Relaxed structures: Fd-3m MgAl2O4(100) on Fm-3m LiF(100)

1 cell of MgAl2O4(100) on 4 of LiF(100), with [01-1] along [011]; the film is strained by −1.6% and −1.6% in the plane and +1.8% along its normal. The learned potential PET-MAD placed the film on the substrate, for up to three pairs of terminations. DFT then relaxed up to 6 Å on each side of the interface, with the rest of the substrate held and the rest of the film rigid, and the same atoms of each slab alone.

The interface (18 Al, 36 F, 36 Li, 9 Mg and 36 O atoms), relaxed in r2SCAN+rVV10:
135
Lattice="5.6093 0 0 0 5.6093 0 0 0 50.4" pbc="T T F"
F 1.407 1.402 6.639
F 4.212 1.402 6.639
F 1.407 4.207 6.639
F 4.212 4.207 6.639
Li 0.002 2.803 6.721
Li 2.806 2.803 6.721
Li 0.002 5.607 6.721
Li 2.806 5.607 6.721
F 0.003 0 8.665
F 2.807 0 8.665
Li 1.407 1.404 8.654
Li 4.211 1.404 8.654
F 0.003 2.804 8.665
F 2.807 2.804 8.665
Li 1.407 4.209 8.654
Li 4.211 4.209 8.654
Li 0 0 10.654
Li 2.805 0 10.654
F 1.402 1.402 10.654
F 4.207 1.402 10.654
Li 0 2.805 10.654
Li 2.805 2.805 10.654
F 1.402 4.207 10.654
F 4.207 4.207 10.654
F 0 0 12.637
F 2.805 0 12.637
Li 1.402 1.402 12.637
Li 4.207 1.402 12.637
F 0 2.805 12.637
F 2.805 2.805 12.637
Li 1.402 4.207 12.637
Li 4.207 4.207 12.637
Li 0 0 14.621
Li 2.805 0 14.621
F 1.402 1.402 14.621
F 4.207 1.402 14.621
Li 0 2.805 14.621
Li 2.805 2.805 14.621
F 1.402 4.207 14.621
F 4.207 4.207 14.621
F 0 0 16.604
F 2.805 0 16.604
Li 1.402 1.402 16.604
Li 4.207 1.402 16.604
F 0 2.805 16.604
F 2.805 2.805 16.604
Li 1.402 4.207 16.604
Li 4.207 4.207 16.604
Li 2.802 0.008 18.6
Li 5.607 0.009 18.582
F 1.398 1.404 18.603
F 4.21 1.405 18.59
Li 2.8 2.8 18.583
Li 5.608 2.798 18.608
F 1.397 4.208 18.595
F 4.21 4.208 18.575
Li 4.201 4.221 20.483
Li 1.406 1.384 20.593
Li 4.193 1.401 20.645
F 2.822 2.817 20.575
F 5.587 2.819 20.607
Li 1.406 4.216 20.605
F 2.825 5.601 20.557
F 5.585 5.606 20.601
Li 2.712 2.722 22.438
Li 0.047 0.064 22.49
F 1.446 4.191 22.494
F 1.413 1.366 22.618
F 4.159 1.469 22.611
Li 0.086 2.736 22.846
Li 2.668 5.583 23.018
F 4.267 4.414 23.051
O 5.592 3.023 24.695
Al 4.315 4.091 24.904
O 2.714 4.755 25.053
Mg 1.467 3.109 25.814
Al 2.89 0.04 26.808
O 4.28 1.25 26.794
O 4.462 4.438 26.752
O 1.508 1.381 26.935
Al 0.077 0.171 27.149
O 1.456 4.462 27.194
Mg 4.391 2.838 27.901
O 2.808 0.127 28.855
O 0.286 0.181 28.959
Al 1.597 1.544 29.008
Al 1.564 4.336 29.032
O 0.295 2.926 29.14
O 2.856 2.932 29.118
Mg 4.319 0.13 30.047
O 1.58 1.664 30.936
O 1.572 4.199 30.935
Al 0.175 2.932 31.065
Al 2.978 2.932 31.066
O 4.385 1.665 31.195
O 4.378 4.198 31.195
Mg 1.575 0.127 32.09
O 0.037 2.936 32.988
O 3.113 2.928 32.989
Al 4.38 1.529 33.116
Al 4.379 4.334 33.117
O 0.038 0.13 33.246
O 3.112 0.125 33.246
Mg 1.574 2.932 34.143
O 4.377 1.395 35.037
O 4.385 4.469 35.039
Al 0.174 0.128 35.169
Al 2.979 0.127 35.168
O 1.573 1.394 35.297
O 1.58 4.47 35.297
Mg 4.38 2.931 36.193
O 0.309 0.124 37.091
O 2.842 0.132 37.09
Al 1.574 1.53 37.22
Al 1.576 4.334 37.219
O 0.308 2.929 37.349
O 2.842 2.935 37.349
Mg 4.377 0.187 38.238
O 1.57 4.204 39.134
O 1.575 1.659 39.153
Al 0.192 2.912 39.266
Al 2.984 2.943 39.261
O 4.453 4.217 39.331
O 4.396 1.699 39.437
Mg 1.429 0.121 40.321
O 3.104 3.054 41.108
Al 4.427 4.412 41.141
O 3.058 0.039 41.4
O 0.025 2.995 41.399
O 5.504 0.215 41.526
Al 4.288 1.621 41.485
Mg 1.784 3.036 42.582
Al 2.622 0.178 43.142
O 3.28 1.738 43.218
O 1.885 4.471 43.789

The strained slab of Fd-3m MgAl2O4(100) alone (18 Al, 9 Mg and 36 O atoms), relaxed in r2SCAN+rVV10:
63
Lattice="5.6093 0 0 0 5.6093 0 0 0 33.6" pbc="T T F"
O 0.026 3.26 7.148
O 2.768 4.671 7.725
Al 4.328 4.02 7.775
Mg 1.467 3.152 8.34
O 4.291 1.249 9.41
Al 2.879 0.041 9.451
O 4.463 4.418 9.532
O 1.506 1.393 9.557
Al 0.091 0.176 9.8
O 1.448 4.464 9.83
Mg 4.384 2.789 10.607
O 2.804 0.144 11.502
O 0.287 0.198 11.611
Al 1.594 1.553 11.666
Al 1.562 4.342 11.677
O 0.297 2.931 11.805
O 2.848 2.937 11.785
Mg 4.316 0.128 12.701
O 1.578 1.669 13.595
O 1.571 4.203 13.594
Al 0.173 2.936 13.724
Al 2.977 2.937 13.725
O 4.383 1.669 13.854
O 4.376 4.203 13.854
Mg 1.574 0.131 14.749
O 0.035 2.941 15.647
O 3.112 2.933 15.648
Al 4.379 1.534 15.775
Al 4.377 4.339 15.776
O 0.036 0.135 15.905
O 3.111 0.129 15.905
Mg 1.573 2.936 16.802
O 4.375 1.399 17.697
O 4.383 4.473 17.698
Al 0.172 0.132 17.828
Al 2.978 0.132 17.827
O 1.572 1.398 17.956
O 1.578 4.474 17.956
Mg 4.378 2.936 18.852
O 2.84 0.136 19.75
O 0.307 0.128 19.75
Al 1.573 1.534 19.879
Al 1.574 4.338 19.878
O 0.306 2.934 20.008
O 2.841 2.939 20.008
Mg 4.375 0.192 20.897
O 1.573 1.663 21.812
O 1.568 4.208 21.794
Al 0.191 2.916 21.925
Al 2.982 2.947 21.92
O 4.451 4.222 21.99
O 4.394 1.703 22.096
Mg 1.427 0.125 22.98
O 3.103 3.059 23.767
Al 4.425 4.416 23.8
O 3.057 0.043 24.059
Al 4.286 1.626 24.144
O 0.023 2.999 24.058
O 5.503 0.22 24.185
Mg 1.783 3.04 25.241
Al 2.62 0.183 25.801
O 3.279 1.742 25.878
O 1.883 4.476 26.448
